Relaxed surfaces of Sc5Hg2B8 (Immm)

Miller indices refer to the conventional cell with roughly a = 3.2 Å, b = 3.5 Å, c = 33.3 Å. A slab's termination, or an adsorbate's site, needn't be the most stable one. Unless it was free, the lattice is the bulk crystal's, which may come from another functional.

A (001) slab with O added as an adsorbate (32 B, 8 Hg, 1 O and 20 Sc atoms), relaxed in r2SCAN with the first 32 atoms held:
61
Lattice="0 7.1699 0 -6.3442 -3.585 0 0 0 29.1466" pbc="T T F"
Hg -3.172 0 5.861
Hg 0 0 5.861
Hg -3.172 3.585 5.861
Hg 0 3.585 5.861
Sc -4.758 -1.792 7.865
Sc -4.758 1.792 7.865
Sc -1.586 1.792 7.865
Sc -1.586 5.377 7.865
B -3.172 0 8.877
B 0 0 8.877
B -3.172 3.585 8.877
B 0 3.585 8.877
B -4.758 0 9.703
B -1.586 0 9.703
B -4.758 3.585 9.703
B -1.586 3.585 9.703
Sc -3.172 -1.792 10.593
Sc -3.172 1.792 10.593
Sc 0 1.792 10.593
Sc 0 5.377 10.593
B -4.758 0 11.525
B -1.586 0 11.525
B -4.758 3.585 11.525
B -1.586 3.585 11.525
B -3.172 0 12.418
B 0 0 12.418
B -3.172 3.585 12.418
B 0 3.585 12.418
Sc -4.758 -1.792 13.323
Sc -4.758 1.792 13.323
Sc -1.586 1.792 13.323
Sc -1.586 5.377 13.323
B -3.172 0 14.224
B 0 0.005 14.223
B -3.173 3.585 14.224
B 0 3.579 14.224
B -4.753 -0.005 15.114
B -1.59 0.005 15.114
B -4.754 3.589 15.113
B -1.594 3.58 15.117
Sc -0.001 1.792 16.048
Sc -0.001 5.373 16.009
Sc -3.179 -1.788 16.053
Sc -3.165 1.794 16.055
B -4.759 0.014 16.943
B -1.585 -0.012 16.949
B -4.762 3.572 16.948
B -1.588 3.598 16.948
B -0.002 3.654 17.732
B 0 7.083 17.734
B -3.172 0.004 17.763
B -3.176 3.591 17.764
Sc -4.748 1.791 18.75
Sc -1.595 5.38 18.753
Sc -4.853 -1.795 18.874
Sc -1.486 1.801 18.913
O -6.324 -1.827 20.117
Hg -3.243 0.061 20.87
Hg -2.984 3.729 20.882
Hg -6.327 0.779 21.1
Hg -5.507 3.81 22.404

A (001) slab (32 B, 8 Hg and 20 Sc atoms), relaxed in r2SCAN with the first 32 atoms held:
60
Lattice="0 7.1699 0 -6.3442 -3.585 0 0 0 29.1466" pbc="T T F"
Hg -3.172 0 5.861
Hg 0 0 5.861
Hg -3.172 3.585 5.861
Hg 0 3.585 5.861
Sc -4.758 -1.792 7.865
Sc -4.758 1.792 7.865
Sc -1.586 1.792 7.865
Sc -1.586 5.377 7.865
B -3.172 0 8.877
B 0 0 8.877
B -3.172 3.585 8.877
B 0 3.585 8.877
B -4.758 0 9.703
B -1.586 0 9.703
B -4.758 3.585 9.703
B -1.586 3.585 9.703
Sc -3.172 -1.792 10.593
Sc -3.172 1.792 10.593
Sc 0 1.792 10.593
Sc 0 5.377 10.593
B -4.758 0 11.525
B -1.586 0 11.525
B -4.758 3.585 11.525
B -1.586 3.585 11.525
B -3.172 0 12.418
B 0 0 12.418
B -3.172 3.585 12.418
B 0 3.585 12.418
Sc -4.758 -1.792 13.323
Sc -4.758 1.792 13.323
Sc -1.586 1.792 13.323
Sc -1.586 5.377 13.323
B -3.172 0 14.228
B 0 0 14.228
B -3.172 3.585 14.228
B 0 3.585 14.228
B -4.759 0 15.119
B -1.586 0 15.12
B -4.759 3.585 15.12
B -1.587 3.585 15.119
Sc -3.173 -1.793 16.053
Sc -3.173 1.792 16.053
Sc 0 1.792 16.053
Sc 0 5.377 16.053
B -4.759 -0.001 16.94
B -1.587 -0.001 16.94
B -4.759 3.584 16.94
B -1.587 3.584 16.94
B -3.173 -0.001 17.763
B -0.001 0 17.763
B -3.173 3.584 17.762
B -0.001 3.585 17.762
Sc -4.76 -1.794 18.776
Sc -4.759 1.791 18.776
Sc -1.587 1.793 18.776
Sc -1.588 5.375 18.776
Hg -3.174 -0.004 20.767
Hg -0.008 -0.005 20.77
Hg -3.177 3.58 20.768
Hg 0.001 3.583 20.77
